Relaxed surfaces of LiRh4In5 (P4/m)

Miller indices refer to the conventional cell with roughly a = 7.2 Å, c = 3.1 Å. A slab's termination, or an adsorbate's site, needn't be the most stable one. Unless it was free, the lattice is the bulk crystal's, which may come from another functional.

A (121) slab (25 In, 5 Li and 20 Rh atoms), relaxed in r2SCAN+rVV10:
50
Lattice="7.9915 0 0 2.3842 9.3145 0 0 0 23.5641" pbc="T T F"
Li 10.254 9.123 6.82
In 2.757 0.722 7.042
In 7.732 2.85 7.015
In 5.037 4.482 7.198
In 2.343 6.166 7.23
In 7.486 8.209 7.155
Rh 5.324 1.677 7.408
Rh 2.372 3.4 7.532
Rh 7.641 5.535 7.463
Rh 4.889 7.263 7.478
Li 1.164 1.644 9.348
In 6.447 0.692 9.525
In 3.878 2.535 9.507
In 8.996 4.512 9.526
Rh 8.945 7.304 9.524
In 3.574 8.096 9.548
Rh 6.471 3.513 9.564
In 6.27 6.313 9.598
Rh 6.176 9.087 9.614
Rh 3.631 5.27 9.679
Rh 10.238 9.158 11.69
In 2.491 0.603 11.802
Rh 5.044 1.626 11.779
In 7.673 2.567 11.779
Li 2.384 3.481 11.782
In 5.087 4.395 11.785
Rh 7.716 5.336 11.785
In 2.277 6.358 11.763
In 7.572 8.138 11.782
Rh 4.907 7.119 11.875
Rh 1.137 1.692 13.885
In 6.49 0.649 13.966
In 3.764 2.45 14.038
Rh 6.289 3.449 14
In 6.312 6.27 14.039
Rh 8.968 7.19 13.951
In 3.578 8.18 14.016
Rh 6.199 8.973 14.04
In 8.882 4.426 14.057
Li 3.605 5.318 14.216
Rh 2.397 3.561 16.032
Rh 5.119 1.427 16.101
Rh 10.255 9.013 16.086
Rh 7.436 5.285 16.156
In 2.426 0.795 16.334
In 7.723 2.48 16.367
In 7.658 8.068 16.409
In 5.028 4.112 16.549
In 2.012 6.24 16.522
Li 4.89 7.153 16.744
